Relaxed structures from a DFT study of Ti(N(CH3)2)2Cl2 adsorbed on Si-terminated C54-TiSi2(111)

They can include metastable forms and reference structures, such as a clean host or a free molecule. Learned potentials proposed many of the starting structures, and made any amorphous part.

A slab (C4Cl2H12N2Si48Ti25), relaxed in rev-vdW-DF2 with the first 30 atoms held:
93
Lattice="11.8869 0 0 -3.2621 11.4608 0 0 0 25" pbc="T T F"
Si 0.07 2.651 6
Si 6.014 2.651 6
Si 2.945 6.471 6
Si 8.889 6.471 6
Si -0.123 10.292 6
Si 5.82 10.292 6
Si 3.042 1.896 6.934
Si 8.986 1.896 6.934
Si -0.026 5.716 6.934
Si 5.917 5.716 6.934
Si 2.849 9.536 6.934
Si 8.792 9.536 6.934
Ti 5.072 0.384 7.256
Ti 11.016 0.384 7.256
Ti 2.004 4.204 7.256
Ti 7.947 4.204 7.256
Ti -1.065 8.024 7.256
Ti 4.879 8.024 7.256
Ti -0.968 3.448 8.19
Ti 4.975 3.448 8.19
Ti 1.907 7.269 8.19
Ti 7.85 7.269 8.19
Ti -1.162 11.089 8.19
Ti 4.782 11.089 8.19
Si 1.062 1.936 8.512
Si 7.005 1.936 8.512
Si 3.937 5.757 8.512
Si 9.88 5.757 8.512
Si 0.868 9.577 8.512
Si 6.812 9.577 8.512
Si 3.793 8.844 9.439
Si 4 1.211 9.46
Si 9.936 1.209 9.459
Si 0.923 5.019 9.454
Si 6.88 5.031 9.468
Si -2.132 8.851 9.466
Si 2.924 3.455 9.731
Si 8.875 3.457 9.743
Si -0.136 7.269 9.725
Si 5.797 7.265 9.737
Si 2.734 11.098 9.72
Si 8.671 11.088 9.734
Si -0.057 2.698 10.548
Si 5.91 2.704 10.546
Si 8.78 6.522 10.532
Si -0.239 10.345 10.547
Si 2.814 6.534 10.583
Si 5.682 10.338 10.561
Ti 1.998 1.18 11.13
Ti 7.941 1.175 11.121
Ti -1.063 5.013 11.15
Ti 4.863 4.999 11.138
Ti 1.799 8.835 11.099
Ti 7.745 8.826 11.151
Ti 4.964 0.427 11.901
Ti 10.848 0.401 11.899
Ti 1.885 4.263 11.898
Ti 7.819 4.273 11.905
Ti 4.732 8.048 11.902
Ti -1.16 8.072 11.898
Si 3.837 2.728 12.231
Si -2.293 10.379 12.247
Si 3.722 10.38 12.236
Si 9.767 2.733 12.272
Si 0.9 6.589 12.265
Si 6.657 6.555 12.348
Si 0.22 2.583 12.906
Si 6.175 2.59 12.907
Si 9.014 6.447 12.89
Si 0.052 10.225 12.909
Si 3.225 6.331 13.097
Si 6.046 10.038 13.054
H 5.007 4.714 14.742
Ti 4.786 8.015 14.688
H 8.007 8.821 14.794
N 3.447 6.158 14.931
N 6.134 9.844 14.903
H 3.402 4.043 15.154
H 8.118 10.554 15.22
H 4.645 11.353 15.174
C 4.095 4.886 15.325
H 1.578 7.115 15.318
C 7.53 9.63 15.36
H 9.585 0.421 15.493
H 1.589 5.345 15.569
Cl 3.097 9.232 15.561
C 5.607 11.047 15.599
C 2.176 6.273 15.685
Cl 6.384 6.834 15.78
H 4.365 4.925 16.392
H 7.531 9.358 16.426
H 5.466 10.824 16.667
H 2.393 6.433 16.752

A slab (C4Cl2H12N2Si48Ti25), relaxed in rev-vdW-DF2 with the first 30 atoms held:
93
Lattice="11.8869 0 0 -3.2621 11.4608 0 0 0 25" pbc="T T F"
Si 0.07 2.651 6
Si 6.014 2.651 6
Si 2.945 6.471 6
Si 8.889 6.471 6
Si -0.123 10.292 6
Si 5.82 10.292 6
Si 3.042 1.896 6.934
Si 8.986 1.896 6.934
Si -0.026 5.716 6.934
Si 5.917 5.716 6.934
Si 2.849 9.536 6.934
Si 8.792 9.536 6.934
Ti 5.072 0.384 7.256
Ti 11.016 0.384 7.256
Ti 2.004 4.204 7.256
Ti 7.947 4.204 7.256
Ti -1.065 8.024 7.256
Ti 4.879 8.024 7.256
Ti -0.968 3.448 8.19
Ti 4.975 3.448 8.19
Ti 1.907 7.269 8.19
Ti 7.85 7.269 8.19
Ti -1.162 11.089 8.19
Ti 4.782 11.089 8.19
Si 1.062 1.936 8.512
Si 7.005 1.936 8.512
Si 3.937 5.757 8.512
Si 9.88 5.757 8.512
Si 0.868 9.577 8.512
Si 6.812 9.577 8.512
Si 9.901 1.239 9.436
Si 4.009 1.211 9.454
Si 0.922 5.018 9.46
Si 6.841 5.028 9.451
Si 3.809 8.849 9.458
Si -2.162 8.863 9.459
Si 8.852 3.483 9.705
Si -0.154 7.269 9.728
Si 5.789 7.268 9.737
Si 2.732 11.088 9.735
Si 8.618 11.137 9.744
Si 2.94 3.442 9.766
Si 5.884 2.681 10.485
Si 2.816 6.501 10.525
Si 8.736 6.513 10.546
Si -0.195 10.343 10.524
Si 5.677 10.343 10.504
Si -0.016 2.685 10.627
Ti 2.058 1.167 11.109
Ti 7.907 1.173 11.13
Ti -1.101 5.009 11.102
Ti 1.813 8.809 11.118
Ti 7.724 8.825 11.13
Ti 4.849 4.976 11.169
Ti 4.911 0.452 11.881
Ti 1.839 4.218 11.896
Ti 7.749 4.278 11.862
Ti -1.201 8.061 11.894
Ti 4.723 8.094 11.9
Ti 11.022 0.553 12.127
Si 9.74 2.752 12.123
Si -2.244 10.358 12.072
Si 0.729 6.552 12.245
Si 6.664 6.578 12.263
Si 3.593 10.4 12.283
Si 3.55 2.582 12.849
Si 6.02 2.665 12.792
Si 5.94 10.298 12.83
Si 3.054 6.422 12.876
Si 9.002 6.433 12.906
Si 0.058 10.156 12.872
Si -0.233 3.563 13.158
Cl 11.796 0.26 14.553
Ti 1.235 2.207 14.648
N 3.367 2.475 14.741
H 3.607 0.377 15.021
N -0.371 3.703 14.971
H 3.293 4.587 14.976
H 9.901 2.339 15.139
H 1.028 5.295 15.088
H 5.1 1.326 15.207
H 4.875 3.852 15.34
C 4.012 1.323 15.409
C 3.782 3.716 15.435
H -0.645 5.736 15.522
C 10.291 3.232 15.644
H 9.524 4.025 15.605
C 0.121 4.943 15.601
H 3.835 1.372 16.492
H 3.51 3.658 16.498
H 10.511 2.983 16.693
H 0.354 4.756 16.66
Cl 1.273 2.099 16.958

A slab (C4Cl2H12N2Si48Ti25), relaxed in rev-vdW-DF2 with the first 30 atoms held:
93
Lattice="11.8869 0 0 -3.2621 11.4608 0 0 0 25" pbc="T T F"
Si 0.07 2.651 6
Si 6.014 2.651 6
Si 2.945 6.471 6
Si 8.889 6.471 6
Si -0.123 10.292 6
Si 5.82 10.292 6
Si 3.042 1.896 6.934
Si 8.986 1.896 6.934
Si -0.026 5.716 6.934
Si 5.917 5.716 6.934
Si 2.849 9.536 6.934
Si 8.792 9.536 6.934
Ti 5.072 0.384 7.256
Ti 11.016 0.384 7.256
Ti 2.004 4.204 7.256
Ti 7.947 4.204 7.256
Ti -1.065 8.024 7.256
Ti 4.879 8.024 7.256
Ti -0.968 3.448 8.19
Ti 4.975 3.448 8.19
Ti 1.907 7.269 8.19
Ti 7.85 7.269 8.19
Ti -1.162 11.089 8.19
Ti 4.782 11.089 8.19
Si 1.062 1.936 8.512
Si 7.005 1.936 8.512
Si 3.937 5.757 8.512
Si 9.88 5.757 8.512
Si 0.868 9.577 8.512
Si 6.812 9.577 8.512
Si 3.989 1.205 9.47
Si 9.928 1.203 9.462
Si 0.934 5.013 9.452
Si 6.866 5.027 9.465
Si -2.144 8.848 9.458
Si 3.799 8.858 9.455
Si 8.867 3.456 9.736
Si -0.146 7.267 9.718
Si 5.788 7.27 9.734
Si 2.733 11.103 9.744
Si 8.666 11.091 9.738
Si 2.954 3.45 9.785
Si -0.046 2.696 10.535
Si 5.876 2.681 10.486
Si 8.77 6.523 10.543
Si -0.249 10.337 10.542
Si 5.694 10.346 10.544
Si 2.807 6.539 10.553
Ti 1.994 1.175 11.127
Ti -1.069 5.006 11.128
Ti 4.852 5.009 11.15
Ti 1.795 8.826 11.106
Ti 7.743 8.825 11.129
Ti 7.93 1.191 11.155
Ti 4.908 0.468 11.898
Ti 10.885 0.459 11.914
Ti 1.905 4.263 11.912
Ti 7.789 4.269 11.896
Ti -1.185 8.064 11.897
Ti 4.696 8.061 11.898
Si 0.85 6.576 12.225
Si 6.691 6.58 12.246
Si 9.765 2.774 12.261
Si -2.314 10.377 12.257
Si 3.593 10.388 12.268
Si 5.944 2.733 12.788
Si 3.482 2.523 12.949
Si 0.213 2.683 12.884
Si 9.029 6.414 12.905
Si 0.037 10.211 12.894
Si 5.933 10.245 12.902
Si 3.164 6.261 13.059
H 1.343 1.316 14.674
N 3.216 2.343 14.833
H 5.233 5.155 14.813
Ti 2.221 4.259 14.939
N 3.309 6.057 14.936
H 2.717 0.302 15.169
H 5.245 6.885 15.23
H 4.954 1.224 15.323
C 2.261 1.302 15.279
Cl 0.047 4.737 15.343
H 1.608 7.29 15.289
H 5.16 2.993 15.446
C 4.712 5.932 15.394
H 3.19 8.097 15.516
C 4.46 2.165 15.621
C 2.63 7.158 15.668
H 2.003 1.471 16.337
H 4.729 5.671 16.462
H 4.217 2.137 16.691
H 2.589 6.913 16.739
Cl 2.639 4.127 17.223
